Relaxed surfaces of TcNbO4 (I41md)

Miller indices refer to the conventional cell with roughly a = 6.9 Å, c = 5.8 Å. A slab's termination, or an adsorbate's site, needn't be the most stable one. Unless it was free, the lattice is the bulk crystal's, which may come from another functional.

A (100) slab (6 Nb, 24 O and 6 Tc atoms, net moment 2 μB), relaxed in r2SCAN:
36
Lattice="5.7581 0 0 0 6.8638 0 0 0 24.5956" pbc="T T F"
O 4.417 0 7.527
O 1.493 0 7.558
Nb 2.968 0 8.647
O 3.01 2.113 8.69
O 3.01 4.75 8.69
O 0.031 1.975 8.766
O 0.031 4.889 8.766
Tc 0.061 0 8.907
Tc 1.421 3.432 8.859
Nb 4.508 3.432 9.113
O 1.561 0 10.256
O 4.334 0 10.264
O 1.54 3.432 10.755
O 4.437 3.432 10.953
Nb 1.651 0 12.298
Tc 4.301 0 12.298
O 0.094 1.419 12.298
O 2.914 1.469 12.298
Nb 0.336 3.432 12.298
Tc 2.871 3.432 12.298
O 0.094 5.445 12.298
O 2.914 5.395 12.298
O 4.437 3.432 13.642
O 1.54 3.432 13.841
O 1.561 0 14.339
O 4.334 0 14.331
Nb 4.508 3.432 15.482
Tc 0.061 0 15.689
Tc 1.421 3.432 15.736
O 0.031 1.975 15.83
O 0.031 4.889 15.83
Nb 2.968 0 15.949
O 3.01 2.113 15.905
O 3.01 4.75 15.905
O 1.493 0 17.037
O 4.417 0 17.068

A (110) slab (6 Nb, 24 O and 6 Tc atoms), relaxed in r2SCAN:
36
Lattice="5.6431 0 0 -2.7054 4.9523 0 0 0 29.0009" pbc="T T F"
O -0.402 3.413 7.209
O 4.134 0.795 7.477
Nb -1.177 2.315 8.518
Tc 0.015 4.836 8.488
O 2.675 1.766 9.29
O -1.666 4.125 9.37
O 1.213 4.206 9.846
O -0.022 1.636 9.88
Tc 1.58 2.454 10.835
Nb 2.839 4.73 10.904
O 1.621 0.595 11.788
O 3.171 3.085 11.889
O 4.418 0.634 12.317
O 0.36 3.088 12.261
Tc -1.275 2.445 13.291
Nb 0.071 4.74 13.284
O 2.719 1.627 14.257
O -1.49 4.175 14.316
O -0.137 1.699 14.687
O 1.366 4.103 14.747
Nb 1.424 2.263 15.717
Tc -2.628 4.922 15.711
O 1.712 0.612 16.742
O 3.065 3.11 16.687
O 4.523 0.609 17.113
O 0.267 3.072 17.215
Nb 4.192 2.254 18.097
Tc 0.226 4.929 18.167
O -1.374 4.111 19.123
O 2.567 1.73 19.157
O -0.314 1.649 19.632
O 1.322 4.241 19.71
Tc 1.367 2.359 20.513
Nb -2.531 4.791 20.484
O 2.78 3.272 21.526
O 0.951 0.937 21.793

A (110) slab (6 Nb, 24 O and 6 Tc atoms), relaxed in r2SCAN:
36
Lattice="5.6431 0 0 -2.7054 4.9523 0 0 0 29.0009" pbc="T T F"
O -0.483 3.435 7.176
O 4.186 0.76 7.504
Nb -1.185 2.313 8.512
Tc 0.014 4.803 8.48
O 2.679 1.748 9.312
O -1.662 4.126 9.397
O -0.018 1.642 9.887
O 1.229 4.199 9.854
Tc 1.584 2.448 10.834
Nb 2.848 4.744 10.899
O 1.619 0.604 11.799
O 3.161 3.098 11.897
O 4.414 0.646 12.319
O 0.356 3.088 12.257
Tc -1.277 2.454 13.293
Nb 0.08 4.741 13.284
O 2.724 1.632 14.262
O -1.485 4.184 14.317
O -0.132 1.708 14.685
O 1.371 4.108 14.74
Nb 1.433 2.265 15.719
Tc -2.63 4.93 15.709
O 1.709 0.612 16.746
O 3.061 3.123 16.683
O 4.513 0.622 17.105
O 0.266 3.08 17.203
Nb 4.2 2.268 18.104
Tc 0.231 4.924 18.168
O 2.582 1.723 19.149
O -1.371 4.118 19.115
O -0.31 1.649 19.605
O 1.326 4.223 19.69
Tc 1.367 2.326 20.522
Nb -2.538 4.789 20.49
O 2.833 3.236 21.498
O 0.87 0.958 21.826

A (310) slab (10 Nb, 40 O and 10 Tc atoms, net moment 3.4 μB), relaxed in r2SCAN with the first 24 atoms held:
60
Lattice="5.7581 0 0 -2.879 10.8526 0 0 0 26.4143" pbc="T T F"
O 0.099 4.575 11.606
O 2.934 4.656 11.579
O -1.385 10.386 11.731
O 1.538 10.413 11.812
Nb 1.64 3.256 12.046
Tc 4.323 3.256 12.046
O -1.341 6.951 12.28
O 1.494 6.978 12.361
O 0.099 1.936 12.486
O 2.934 1.856 12.513
Nb 0.201 0 13.131
Tc 2.884 0 13.131
O 0.055 8.997 13.75
O 2.978 8.916 13.777
O 4.373 3.874 13.902
O 1.538 3.901 13.982
Nb -1.239 7.597 14.216
Tc 1.444 7.597 14.216
O 4.417 0.44 14.451
O 1.494 0.467 14.531
O 0.055 6.197 14.683
O 2.978 6.277 14.656
Tc 0.005 4.341 15.302
Nb 3.08 4.341 15.302
O 1.493 2.078 7.625
O 4.254 2.623 7.594
Nb 2.969 1.942 8.761
Tc -0.044 2.224 8.853
O 3.014 0.029 9.154
O 0.006 0.292 9.195
O -1.394 6.086 9.742
O 1.52 6.069 9.735
Tc -1.513 9.781 9.877
O 1.569 2.578 10.146
Nb 1.661 9.802 10.054
O 4.278 2.619 10.189
O 2.916 8.332 10.236
O 0.123 8.473 10.178
Nb 0.062 6.456 10.783
Tc 2.925 6.516 11.035
O 2.997 2.431 16.052
O 0.003 2.545 16.074
O -1.338 8.25 16.124
O 1.442 8.273 16.129
Nb 4.514 1.025 16.213
Tc 1.363 1.103 16.356
O 1.538 4.687 16.616
O 4.369 4.858 16.731
O 0.096 10.763 16.943
O 2.903 10.578 16.957
Tc 2.921 8.65 17.423
Nb 0.076 8.818 17.651
O 2.851 6.822 18.127
O 0.117 6.784 18.214
Nb 1.498 5.331 18.421
Tc -1.461 5.519 18.539
O -1.402 9.07 18.702
O 1.52 9.114 18.729
O 0.043 4.416 19.17
O 2.849 4.685 19.558

A (112) slab (10 Nb, 40 O and 10 Tc atoms), relaxed in r2SCAN with the first 20 atoms held:
60
Lattice="5.6431 0 0 0 9.7069 0 0 0 26.1641" pbc="T T F"
O 4.684 3.41 11.346
O 1.892 3.81 11.277
O 4.714 8.324 11.277
O 1.863 8.723 11.346
O 0.171 0.984 12.349
O 2.993 1.443 12.349
O 0.097 5.897 12.342
O 2.919 6.237 12.342
Tc 1.704 4.853 13.005
Tc 4.525 7.28 13.005
Nb 1.804 0 13.174
Nb 4.625 2.427 13.174
O 0.539 3.47 13.754
O 3.332 3.87 13.822
O 0.51 8.264 13.822
O 3.361 8.663 13.754
O 1.566 1.044 14.818
O 4.387 1.383 14.818
O 1.64 5.837 14.825
O 4.461 6.297 14.825
O 2.855 5.917 7.378
O 5.629 6.267 7.369
O 2.846 1.099 7.489
O 0.019 1.382 7.505
Tc 1.54 7.199 7.925
Tc 4.351 5.078 8.075
Nb 4.463 0.146 8.28
Nb 1.648 2.321 8.297
O 3.178 3.535 8.784
O 0.376 3.911 8.823
O 3.18 8.254 8.841
O 0.347 8.651 8.751
O 4.275 1.046 9.924
O 1.456 1.394 9.927
O 4.351 5.847 9.866
O 1.545 6.257 9.993
Tc 3.063 2.482 10.533
Tc 0.228 9.669 10.528
Nb 0.358 4.859 10.642
Nb 3.108 7.323 10.67
Tc 3.174 0.037 15.508
Tc 0.343 2.414 15.522
Nb 0.527 7.161 15.637
Nb 3.367 4.929 15.673
O 1.965 3.488 16.234
O 4.817 3.764 16.167
O 1.998 8.34 16.233
O 4.808 8.677 16.217
O 3.127 1.044 17.321
O 0.304 1.401 17.359
O 3 5.938 17.351
O 0.185 6.258 17.353
Nb 1.867 2.677 17.943
Tc 1.796 7.433 17.94
Nb 4.702 9.511 17.898
Tc 4.591 4.789 18.039
O 3.385 8.403 18.637
O 0.587 3.782 18.677
O 3.368 3.403 18.773
O 0.543 8.723 18.754
